Relaxed structures from a DFT study of these cases:
- HfCl4 adsorbed on a full inhibitor layer of acetylacetone (enol) (bound by Hacac → C5H7O2* + ½ H2; 2.7 per nm²), less one molecule per cell, on bare Cu(111)
- the reaction HfCl4 → HfCl3* + Cl* at a full inhibitor layer of acetylacetone (enol) (bound by Hacac → C5H7O2* + ½ H2; 2.7 per nm²), less one molecule per cell, on bare Cu(111)
- the reaction HfCl4 → HfCl3* + Cl* at a full inhibitor layer of acetylacetone (enol) (bound by Hacac → C5H7O2* + ½ H2; 2.7 per nm²) on bare Cu(111)
- HfCl4 adsorbed on a full inhibitor layer of acetylacetone (enol) (bound by Hacac → C5H7O2* + ½ H2; 2.7 per nm²) on bare Cu(111)

They can include metastable forms and reference structures, such as a clean host or a free molecule. Learned potentials proposed many of the starting structures, and made any amorphous part.

A slab (C15Cl4Cu108H21HfO6), relaxed in r2SCAN+rVV10 with the first 54 atoms held:
155
Lattice="13.0813 0 0 -6.5407 11.3288 0 0 0 22.5" pbc="T T F"
Cu 2.907 0 6
Cu 7.267 0 6
Cu 11.628 0 6
Cu 0.727 1.259 6
Cu 5.087 1.259 6
Cu 9.448 1.259 6
Cu -1.454 2.518 6
Cu 2.907 2.518 6
Cu 7.267 2.518 6
Cu 0.727 3.776 6
Cu 5.087 3.776 6
Cu 9.448 3.776 6
Cu -1.454 5.035 6
Cu 2.907 5.035 6
Cu 7.267 5.035 6
Cu -3.634 6.294 6
Cu 0.727 6.294 6
Cu 5.087 6.294 6
Cu -1.454 7.553 6
Cu 2.907 7.553 6
Cu 7.267 7.553 6
Cu -3.634 8.811 6
Cu 0.727 8.811 6
Cu 5.087 8.811 6
Cu -5.814 10.07 6
Cu -1.453 10.07 6
Cu 2.907 10.07 6
Cu 1.454 0 8.056
Cu 5.814 0 8.056
Cu 10.174 0 8.056
Cu -0.727 1.259 8.056
Cu 3.634 1.259 8.056
Cu 7.994 1.259 8.056
Cu 1.454 2.518 8.056
Cu 5.814 2.518 8.056
Cu 10.174 2.518 8.056
Cu -0.727 3.776 8.056
Cu 3.634 3.776 8.056
Cu 7.994 3.776 8.056
Cu -2.907 5.035 8.056
Cu 1.454 5.035 8.056
Cu 5.814 5.035 8.056
Cu -0.727 6.294 8.056
Cu 3.634 6.294 8.056
Cu 7.994 6.294 8.056
Cu -2.907 7.553 8.056
Cu 1.454 7.553 8.056
Cu 5.814 7.553 8.056
Cu -5.087 8.811 8.056
Cu -0.727 8.811 8.056
Cu 3.634 8.811 8.056
Cu -2.907 10.07 8.056
Cu 1.454 10.07 8.056
Cu 5.814 10.07 8.056
Cu 2.179 6.273 10.046
Cu 4.364 7.54 10.045
Cu 8.734 -0.001 10.106
Cu 2.188 1.252 10.102
Cu 6.538 1.251 10.117
Cu 10.896 1.266 10.123
Cu -0.021 2.52 10.12
Cu 4.356 2.507 10.092
Cu 8.72 2.508 10.129
Cu 2.165 3.758 10.137
Cu 6.527 3.759 10.119
Cu 10.897 3.762 10.142
Cu 0 5.017 10.122
Cu 4.356 5.021 10.106
Cu 8.709 5.015 10.095
Cu -2.183 6.283 10.072
Cu 6.544 6.288 10.138
Cu 0.014 7.542 10.083
Cu 8.709 7.554 10.136
Cu -2.206 8.814 10.119
Cu 2.165 8.809 10.051
Cu 6.529 8.788 10.109
Cu -0.017 10.047 10.116
Cu 4.346 10.048 10.081
Cu -4.362 10.053 10.103
Cu -2.184 11.321 10.119
Cu 6.527 11.321 10.062
Cu 2.896 7.531 12.015
Cu 0.722 1.193 12.075
Cu 5.112 1.226 12.139
Cu 2.871 2.494 12.148
Cu 9.431 3.75 12.13
Cu 5.047 3.804 12.136
Cu -1.369 5.09 12.119
Cu 2.884 5.073 12.143
Cu 7.207 5.058 12.145
Cu 0.77 6.31 12.137
Cu 9.441 6.301 12.075
Cu -1.397 7.56 12.062
Cu 2.9 9.998 12.144
Cu 7.212 10.068 12.08
Cu 5.087 11.249 12.078
Cu -3.683 11.322 12.132
Cu 0.745 11.28 12.127
Cu 9.42 1.15 12.186
Cu 7.251 2.451 12.158
Cu 11.643 2.451 12.195
Cu 0.767 3.778 12.219
Cu 5.036 6.308 12.17
Cu 7.195 7.529 12.22
Cu -3.629 8.783 12.188
Cu 0.767 8.783 12.18
Cu 5.037 8.772 12.161
Cu -1.375 10.051 12.178
O -2.763 5.066 13.621
O -2.757 10.103 13.739
O 7.883 3.79 13.765
O 10.318 1.914 13.853
O -0.272 3.09 13.872
O 8.277 8.214 13.886
Cl 4.334 2.476 14.016
Hf 3.305 7.799 14.465
C -2.803 5.045 14.91
C 10.638 1.527 15.031
C -0.167 2.535 15.024
C 8.071 3.901 15.032
C -2.691 9.907 15.015
H 9.072 0.089 15.13
C -4.581 8.276 15.137
H 1.878 2.056 15.201
H -0.714 5.303 15.191
H -0.665 10.493 15.213
Cl 4.885 9.344 15.255
H -1.667 6.756 15.414
Cl 3.918 5.788 15.497
H 7.014 6.776 15.476
Cl 1.289 8.373 15.518
C 11.88 1.801 15.617
H 6.712 2.369 15.606
H 1.508 3.711 15.625
C 9.206 4.491 15.604
C -1.65 5.678 15.613
H 4.712 0.39 15.69
C 1.145 2.685 15.719
C -3.558 9.063 15.702
C -1.613 10.647 15.736
C 9.591 0.782 15.797
H 6.092 3.991 15.778
C 6.988 3.379 15.917
C 7.632 7.465 16.051
H 8.852 1.502 16.158
H 9.999 0.242 16.649
H 12.061 1.397 16.604
H 6.975 8.131 16.615
H 9.257 4.509 16.685
H -1.671 5.513 16.689
H 1.103 2.39 16.766
H 8.24 6.912 16.768
H -3.431 8.997 16.775
H -1.517 10.336 16.775
H 7.269 3.389 16.969

A slab (C15Cu108H21O6), relaxed in r2SCAN+rVV10 with the first 54 atoms held:
150
Lattice="13.0813 0 0 -6.5407 11.3288 0 0 0 25" pbc="T T F"
Cu 2.907 0 6
Cu 7.267 0 6
Cu 11.628 0 6
Cu 0.727 1.259 6
Cu 5.087 1.259 6
Cu 9.448 1.259 6
Cu -1.454 2.518 6
Cu 2.907 2.518 6
Cu 7.267 2.518 6
Cu 0.727 3.776 6
Cu 5.087 3.776 6
Cu 9.448 3.776 6
Cu -1.454 5.035 6
Cu 2.907 5.035 6
Cu 7.267 5.035 6
Cu -3.634 6.294 6
Cu 0.727 6.294 6
Cu 5.087 6.294 6
Cu -1.454 7.553 6
Cu 2.907 7.553 6
Cu 7.267 7.553 6
Cu -3.634 8.811 6
Cu 0.727 8.811 6
Cu 5.087 8.811 6
Cu -5.814 10.07 6
Cu -1.453 10.07 6
Cu 2.907 10.07 6
Cu 1.454 0 8.056
Cu 5.814 0 8.056
Cu 10.174 0 8.056
Cu -0.727 1.259 8.056
Cu 3.634 1.259 8.056
Cu 7.994 1.259 8.056
Cu 1.454 2.518 8.056
Cu 5.814 2.518 8.056
Cu 10.174 2.518 8.056
Cu -0.727 3.776 8.056
Cu 3.634 3.776 8.056
Cu 7.994 3.776 8.056
Cu -2.907 5.035 8.056
Cu 1.454 5.035 8.056
Cu 5.814 5.035 8.056
Cu -0.727 6.294 8.056
Cu 3.634 6.294 8.056
Cu 7.994 6.294 8.056
Cu -2.907 7.553 8.056
Cu 1.454 7.553 8.056
Cu 5.814 7.553 8.056
Cu -5.087 8.811 8.056
Cu -0.727 8.811 8.056
Cu 3.634 8.811 8.056
Cu -2.907 10.07 8.056
Cu 1.454 10.07 8.056
Cu 5.814 10.07 8.056
Cu 8.728 0 10.113
Cu 2.184 1.244 10.091
Cu 6.542 1.25 10.108
Cu 10.893 1.268 10.122
Cu -0.021 2.518 10.121
Cu 4.353 2.503 10.077
Cu 8.714 2.503 10.141
Cu 2.15 3.763 10.116
Cu 6.534 3.755 10.101
Cu 10.894 3.764 10.142
Cu -0.007 5.016 10.131
Cu 4.35 5.017 10.08
Cu 8.705 5.013 10.093
Cu -2.188 6.28 10.081
Cu 2.184 6.281 10.089
Cu 6.535 6.286 10.12
Cu 0.007 7.537 10.075
Cu 4.35 7.536 10.083
Cu 8.705 7.549 10.122
Cu -2.196 8.81 10.109
Cu 2.171 8.795 10.085
Cu 6.531 8.801 10.099
Cu -4.371 10.057 10.112
Cu -0.017 10.051 10.108
Cu 4.342 10.055 10.073
Cu -2.19 11.304 10.105
Cu 6.533 11.312 10.084
Cu 2.887 0.032 12.147
Cu 0.742 1.208 12.076
Cu 5.071 1.259 12.108
Cu 2.909 2.501 12.125
Cu 9.441 3.749 12.121
Cu 5.024 3.761 12.112
Cu 2.9 5.025 12.142
Cu 7.19 5.049 12.13
Cu -1.391 5.088 12.139
Cu 0.761 6.304 12.128
Cu 5.03 6.267 12.135
Cu 9.423 6.307 12.088
Cu 2.897 7.528 12.142
Cu -1.399 7.557 12.076
Cu -3.603 8.766 12.137
Cu 0.747 8.788 12.144
Cu 5.025 8.778 12.108
Cu 2.893 10.014 12.128
Cu 7.222 10.085 12.139
Cu 5.087 11.248 12.078
Cu 0.727 11.291 12.135
Cu 9.424 1.165 12.2
Cu 7.192 2.439 12.178
Cu 11.646 2.458 12.192
Cu 0.773 3.769 12.227
Cu 7.182 7.5 12.171
Cu -1.385 10.068 12.183
O 7.917 3.694 13.684
O -2.808 5.045 13.667
O 7.906 8.726 13.712
O -2.807 10.057 13.742
O 10.362 1.843 13.913
O -0.29 3.154 13.916
H 2.019 2.087 14.863
C 10.161 5.029 14.947
H 3.423 10.666 14.87
C 10.829 1.264 14.955
C -0.058 2.442 14.956
C 8.022 3.774 14.962
C 8.066 8.648 14.985
C -2.836 9.833 15.005
H 7.004 6.857 15.349
H 6.872 2.056 15.408
H -0.861 5.245 15.383
H -1.779 6.74 15.432
H -0.753 9.731 15.366
C 12.087 1.555 15.503
H 5.982 3.56 15.489
H 6.035 8.311 15.499
C 9.981 0.191 15.562
H 8.949 0.539 15.647
C 1.308 2.56 15.556
H 1.597 3.611 15.621
C 9.069 4.447 15.599
C -3.909 9.196 15.641
H -1.449 11.324 15.585
C 6.942 3.096 15.74
C -1.811 5.679 15.706
C 7.017 7.886 15.727
C -1.625 10.259 15.769
H 12.384 1.003 16.384
H 1.385 2.079 16.53
H 3.809 11.186 16.531
H 9.065 4.467 16.681
H -3.846 9.062 16.713
H 7.102 3.138 16.816
H -1.924 5.584 16.784
H 7.182 7.878 16.803
H -1.71 10.072 16.838

A slab (C15Cl4Cu108H21HfO6), relaxed in r2SCAN+rVV10 with the first 54 atoms held:
155
Lattice="13.0813 0 0 -6.5407 11.3288 0 0 0 22.5" pbc="T T F"
Cu 2.907 0 6
Cu 7.267 0 6
Cu 11.628 0 6
Cu 0.727 1.259 6
Cu 5.087 1.259 6
Cu 9.448 1.259 6
Cu -1.454 2.518 6
Cu 2.907 2.518 6
Cu 7.267 2.518 6
Cu 0.727 3.776 6
Cu 5.087 3.776 6
Cu 9.448 3.776 6
Cu -1.454 5.035 6
Cu 2.907 5.035 6
Cu 7.267 5.035 6
Cu -3.634 6.294 6
Cu 0.727 6.294 6
Cu 5.087 6.294 6
Cu -1.454 7.553 6
Cu 2.907 7.553 6
Cu 7.267 7.553 6
Cu -3.634 8.811 6
Cu 0.727 8.811 6
Cu 5.087 8.811 6
Cu -5.814 10.07 6
Cu -1.453 10.07 6
Cu 2.907 10.07 6
Cu 1.454 0 8.056
Cu 5.814 0 8.056
Cu 10.174 0 8.056
Cu -0.727 1.259 8.056
Cu 3.634 1.259 8.056
Cu 7.994 1.259 8.056
Cu 1.454 2.518 8.056
Cu 5.814 2.518 8.056
Cu 10.174 2.518 8.056
Cu -0.727 3.776 8.056
Cu 3.634 3.776 8.056
Cu 7.994 3.776 8.056
Cu -2.907 5.035 8.056
Cu 1.454 5.035 8.056
Cu 5.814 5.035 8.056
Cu -0.727 6.294 8.056
Cu 3.634 6.294 8.056
Cu 7.994 6.294 8.056
Cu -2.907 7.553 8.056
Cu 1.454 7.553 8.056
Cu 5.814 7.553 8.056
Cu -5.087 8.811 8.056
Cu -0.727 8.811 8.056
Cu 3.634 8.811 8.056
Cu -2.907 10.07 8.056
Cu 1.454 10.07 8.056
Cu 5.814 10.07 8.056
Cu 8.726 0.006 10.105
Cu 2.171 1.245 10.111
Cu 6.526 1.24 10.107
Cu 10.893 1.258 10.107
Cu -0.003 2.496 10.141
Cu 4.358 2.505 10.115
Cu 8.726 2.505 10.1
Cu 2.168 3.759 10.122
Cu 6.534 3.771 10.096
Cu 10.904 3.76 10.109
Cu -0.01 5.021 10.091
Cu 4.361 5.02 10.091
Cu 8.72 5.017 10.096
Cu -2.191 6.28 10.102
Cu 2.176 6.28 10.084
Cu 6.531 6.285 10.1
Cu -0.013 7.547 10.078
Cu 4.351 7.528 10.121
Cu 8.704 7.545 10.096
Cu -2.204 8.8 10.096
Cu 2.167 8.801 10.085
Cu 6.516 8.79 10.119
Cu 4.354 10.028 10.097
Cu -4.368 10.056 10.114
Cu -0.003 10.056 10.076
Cu -2.184 11.327 10.096
Cu 6.546 11.317 10.115
Cu 7.254 2.511 12.104
Cu 11.627 2.459 12.132
Cu 2.895 2.57 12.126
Cu 5.119 3.767 12.14
Cu 9.405 3.797 12.128
Cu -1.479 5.076 12.123
Cu 2.901 5.068 12.114
Cu 0.715 6.327 12.106
Cu 5.113 6.27 12.15
Cu 9.455 6.271 12.14
Cu -1.449 7.544 12.126
Cu 2.848 7.549 12.113
Cu 0.708 8.802 12.138
Cu -1.427 10.024 12.099
Cu 2.856 10.05 12.114
Cu 7.235 10.035 12.123
Cu -3.619 11.263 12.106
Cu 0.71 11.295 12.131
Cu 5.051 11.268 12.071
Cu 0.738 1.208 12.18
Cu 5.149 1.24 12.171
Cu 9.388 1.188 12.184
Cu 0.777 3.819 12.151
Cu 7.278 5.03 12.152
Cu 7.252 7.471 12.152
Cu -3.596 8.773 12.154
Cu 5.018 8.783 12.209
O 3.614 1.224 13.616
O 10.167 2.361 13.736
O -0.576 3.731 13.691
Cl 7.935 8.886 14.11
O 0.768 0.973 14.152
Cl 4.514 5.097 14.349
Cl 4.711 8.349 14.521
H -1.85 6.007 14.706
C 3.668 1.03 14.908
O 8.623 6.236 14.871
Hf 6.568 6.56 14.879
H 5.694 0.406 15.005
C 10.4 2.251 14.996
C -0.548 3.51 14.958
C 1.215 0.61 15.268
H 5.441 2.129 15.267
H 1.542 3.445 15.283
H 9.563 0.354 15.401
C 5.037 1.135 15.495
H 8.424 1.682 15.522
H 0.838 5.04 15.455
C -1.582 2.846 15.622
C 2.573 0.712 15.682
C 0.672 3.981 15.677
C -2.263 6.258 15.693
H -2.264 7.35 15.744
C 9.45 1.386 15.757
C 9.415 5.778 15.773
H 5.788 11.326 15.833
O 6.748 4.837 16.023
C 0.242 0.052 16.269
H -1.634 5.845 16.479
H 5.041 0.97 16.572
H -5.989 10.378 16.575
H 2.769 0.479 16.721
H -1.475 2.695 16.688
H 9.618 1.414 16.833
H 0.614 3.829 16.754
C 7.673 4.438 16.824
C 8.984 4.891 16.76
Cl 6.727 7.636 17.023
H 0.22 0.674 17.168
H 6.789 2.586 17.375
H 9.702 4.523 17.478
C 7.239 3.455 17.858
H 8.061 3.135 18.495
H 6.46 3.917 18.47

A slab (C15Cl4Cu108H21HfO6), relaxed in r2SCAN+rVV10 with the first 54 atoms held:
155
Lattice="13.0813 0 0 -6.5407 11.3288 0 0 0 22.5" pbc="T T F"
Cu 2.907 0 6
Cu 7.267 0 6
Cu 11.628 0 6
Cu 0.727 1.259 6
Cu 5.087 1.259 6
Cu 9.448 1.259 6
Cu -1.454 2.518 6
Cu 2.907 2.518 6
Cu 7.267 2.518 6
Cu 0.727 3.776 6
Cu 5.087 3.776 6
Cu 9.448 3.776 6
Cu -1.454 5.035 6
Cu 2.907 5.035 6
Cu 7.267 5.035 6
Cu -3.634 6.294 6
Cu 0.727 6.294 6
Cu 5.087 6.294 6
Cu -1.454 7.553 6
Cu 2.907 7.553 6
Cu 7.267 7.553 6
Cu -3.634 8.811 6
Cu 0.727 8.811 6
Cu 5.087 8.811 6
Cu -5.814 10.07 6
Cu -1.453 10.07 6
Cu 2.907 10.07 6
Cu 1.454 0 8.056
Cu 5.814 0 8.056
Cu 10.174 0 8.056
Cu -0.727 1.259 8.056
Cu 3.634 1.259 8.056
Cu 7.994 1.259 8.056
Cu 1.454 2.518 8.056
Cu 5.814 2.518 8.056
Cu 10.174 2.518 8.056
Cu -0.727 3.776 8.056
Cu 3.634 3.776 8.056
Cu 7.994 3.776 8.056
Cu -2.907 5.035 8.056
Cu 1.454 5.035 8.056
Cu 5.814 5.035 8.056
Cu -0.727 6.294 8.056
Cu 3.634 6.294 8.056
Cu 7.994 6.294 8.056
Cu -2.907 7.553 8.056
Cu 1.454 7.553 8.056
Cu 5.814 7.553 8.056
Cu -5.087 8.811 8.056
Cu -0.727 8.811 8.056
Cu 3.634 8.811 8.056
Cu -2.907 10.07 8.056
Cu 1.454 10.07 8.056
Cu 5.814 10.07 8.056
Cu -0.001 0 10.099
Cu 8.721 0.003 10.106
Cu 2.172 1.25 10.125
Cu 6.517 1.243 10.112
Cu 10.892 1.256 10.116
Cu -0.002 2.498 10.144
Cu 4.354 2.501 10.117
Cu 8.725 2.507 10.11
Cu 2.166 3.753 10.123
Cu 6.539 3.768 10.098
Cu 10.904 3.764 10.107
Cu -0.011 5.018 10.097
Cu 4.366 5.032 10.109
Cu 8.705 5.013 10.12
Cu -2.186 6.275 10.1
Cu 2.172 6.282 10.081
Cu 6.525 6.272 10.136
Cu -0.014 7.544 10.083
Cu 4.349 7.534 10.104
Cu 8.706 7.539 10.077
Cu -2.196 8.795 10.077
Cu 2.166 8.802 10.085
Cu 6.525 8.792 10.082
Cu 4.346 10.05 10.078
Cu -4.364 10.068 10.1
Cu -0.007 10.054 10.077
Cu -2.191 11.323 10.1
Cu 11.62 2.443 12.131
Cu 7.242 2.469 12.094
Cu 5.077 3.784 12.118
Cu 9.427 3.813 12.13
Cu -1.484 5.095 12.144
Cu 2.899 5.052 12.111
Cu -3.643 6.31 12.122
Cu 0.723 6.327 12.105
Cu 7.275 7.547 12.126
Cu -1.461 7.552 12.129
Cu 2.862 7.556 12.112
Cu -3.636 8.78 12.122
Cu 0.711 8.797 12.14
Cu 5.078 8.809 12.117
Cu -1.443 10.009 12.096
Cu 2.886 10.031 12.128
Cu 7.256 10.003 12.106
Cu -3.647 11.238 12.13
Cu 0.709 11.274 12.126
Cu 5.063 11.254 12.095
Cu 0.72 1.179 12.18
Cu 5.122 1.218 12.174
Cu 9.39 1.169 12.186
Cu 2.893 2.562 12.161
Cu 0.778 3.817 12.159
Cu 7.269 5.038 12.191
Cu 5.062 6.309 12.19
O -0.649 3.729 13.645
O 3.637 1.165 13.66
O 10.032 2.45 13.709
O 0.808 1.108 14.148
Cl 6.813 4.085 14.375
Cl 4.673 6.9 14.526
H -3.194 7.529 14.5
C 3.66 0.734 14.892
C -0.66 3.577 14.927
H -0.965 11.165 14.907
C 10.261 2.354 14.975
C 1.186 0.424 15.139
H 6.409 10.107 15.233
H 9.204 0.544 15.25
H 1.42 3.517 15.299
H 5.556 1.535 15.376
H 0.717 5.118 15.397
C 5.02 0.588 15.484
H -3.924 8.755 15.516
C 2.527 0.346 15.587
C 11.363 2.951 15.593
C -3.401 7.797 15.551
C 9.3 1.515 15.749
H 8.31 1.982 15.72
C 0.543 4.068 15.653
O 7.577 6.766 15.772
C 6.673 10.966 15.865
H 12.309 0.237 15.973
C 8.803 6.749 16.132
H -2.45 7.89 16.072
Hf 5.883 5.626 16.273
H 4.99 0.299 16.533
Cl 4.215 3.954 16.627
H -3.85 11.227 16.559
H -1.624 2.829 16.664
H 0.465 3.957 16.733
H 9.609 1.367 16.782
H -6.079 10.591 16.832
C 9.325 5.797 17.021
H -2.705 5.851 17.265
O 7.292 4.677 17.427
C 8.551 4.832 17.649
Cl 5.274 7.136 17.977
H 8.834 2.895 18.473
C 9.131 3.924 18.68
H 10.215 4.002 18.736
H 8.704 4.185 19.652

A slab (C15Cu108H21O6), relaxed in r2SCAN+rVV10 with the first 54 atoms held:
150
Lattice="13.0813 0 0 -6.5407 11.3288 0 0 0 25" pbc="T T F"
Cu 2.907 0 6
Cu 7.267 0 6
Cu 11.628 0 6
Cu 0.727 1.259 6
Cu 5.087 1.259 6
Cu 9.448 1.259 6
Cu -1.454 2.518 6
Cu 2.907 2.518 6
Cu 7.267 2.518 6
Cu 0.727 3.776 6
Cu 5.087 3.776 6
Cu 9.448 3.776 6
Cu -1.454 5.035 6
Cu 2.907 5.035 6
Cu 7.267 5.035 6
Cu -3.634 6.294 6
Cu 0.727 6.294 6
Cu 5.087 6.294 6
Cu -1.454 7.553 6
Cu 2.907 7.553 6
Cu 7.267 7.553 6
Cu -3.634 8.811 6
Cu 0.727 8.811 6
Cu 5.087 8.811 6
Cu -5.814 10.07 6
Cu -1.453 10.07 6
Cu 2.907 10.07 6
Cu 1.454 0 8.056
Cu 5.814 0 8.056
Cu 10.174 0 8.056
Cu -0.727 1.259 8.056
Cu 3.634 1.259 8.056
Cu 7.994 1.259 8.056
Cu 1.454 2.518 8.056
Cu 5.814 2.518 8.056
Cu 10.174 2.518 8.056
Cu -0.727 3.776 8.056
Cu 3.634 3.776 8.056
Cu 7.994 3.776 8.056
Cu -2.907 5.035 8.056
Cu 1.454 5.035 8.056
Cu 5.814 5.035 8.056
Cu -0.727 6.294 8.056
Cu 3.634 6.294 8.056
Cu 7.994 6.294 8.056
Cu -2.907 7.553 8.056
Cu 1.454 7.553 8.056
Cu 5.814 7.553 8.056
Cu -5.087 8.811 8.056
Cu -0.727 8.811 8.056
Cu 3.634 8.811 8.056
Cu -2.907 10.07 8.056
Cu 1.454 10.07 8.056
Cu 5.814 10.07 8.056
Cu 0.002 0.003 10.107
Cu 6.515 1.231 10.096
Cu 2.175 1.252 10.124
Cu 10.896 1.256 10.121
Cu -0.002 2.503 10.147
Cu 4.366 2.512 10.139
Cu 8.723 2.5 10.081
Cu -2.171 3.764 10.099
Cu 2.169 3.757 10.123
Cu 6.539 3.775 10.125
Cu -0.005 5.027 10.089
Cu 4.365 5.009 10.102
Cu 8.711 5.021 10.133
Cu -2.208 6.278 10.133
Cu 2.175 6.287 10.078
Cu 6.54 6.269 10.109
Cu -0.016 7.542 10.085
Cu 4.344 7.543 10.08
Cu 8.712 7.529 10.104
Cu -2.197 8.798 10.079
Cu 2.166 8.799 10.091
Cu 6.523 8.802 10.073
Cu -0.008 10.048 10.08
Cu -4.369 10.066 10.103
Cu 4.348 10.052 10.08
Cu -2.194 11.322 10.1
Cu 2.181 11.322 10.104
Cu 7.26 2.441 12.059
Cu 9.429 3.753 12.074
Cu -1.468 5.089 12.12
Cu 2.908 5.075 12.118
Cu 0.741 6.338 12.107
Cu 5.054 6.332 12.095
Cu -1.454 7.558 12.14
Cu 2.897 7.552 12.141
Cu 7.228 7.575 12.096
Cu -3.64 8.793 12.128
Cu 0.722 8.792 12.145
Cu 5.066 8.794 12.139
Cu -1.441 10.008 12.103
Cu 2.893 10.024 12.14
Cu 7.249 10.013 12.12
Cu -3.647 11.246 12.134
Cu 0.717 11.263 12.128
Cu 5.065 11.251 12.105
Cu 0.717 1.187 12.188
Cu 5.136 1.205 12.16
Cu 9.399 1.155 12.18
Cu 11.628 2.434 12.151
Cu 2.887 2.566 12.151
Cu 0.789 3.83 12.153
Cu 5.068 3.794 12.202
Cu 7.246 5.025 12.191
Cu -3.633 6.321 12.227
O -0.648 3.824 13.639
O 3.684 1.225 13.665
O 10.028 2.589 13.699
O 8.417 5.509 13.903
O 6.029 4.076 13.997
O 0.899 1.356 14.161
C 3.704 0.829 14.903
C -0.755 3.848 14.922
H 3.712 5.206 14.852
H -0.966 11.166 14.929
C 10.061 2.842 14.96
C 5.781 4.827 15.001
C 7.966 6.035 14.984
H -4.235 7.958 14.952
C 1.225 0.69 15.181
H 5.655 1.545 15.315
H 7.984 2.947 15.304
H 0.684 5.357 15.285
H 6.225 10.587 15.311
H 1.288 3.714 15.429
C 5.066 0.638 15.482
C 6.719 5.722 15.541
C 2.56 0.53 15.628
H 8.687 1.362 15.597
C -1.916 3.435 15.582
C 4.401 4.75 15.578
C 8.83 7.082 15.614
C 8.852 2.436 15.733
H 4.097 3.705 15.682
C 0.435 4.359 15.662
H -3.223 6.717 15.671
C 0.108 0.044 15.949
H 12.393 0.771 16.121
H 6.427 6.271 16.427
H 5.044 0.392 16.542
H 4.306 5.27 16.53
H 2.705 0.092 16.607
H 8.479 7.384 16.6
H -1.949 3.551 16.658
H 0.28 4.394 16.739
H 8.929 2.669 16.794
H -6.109 10.931 16.891
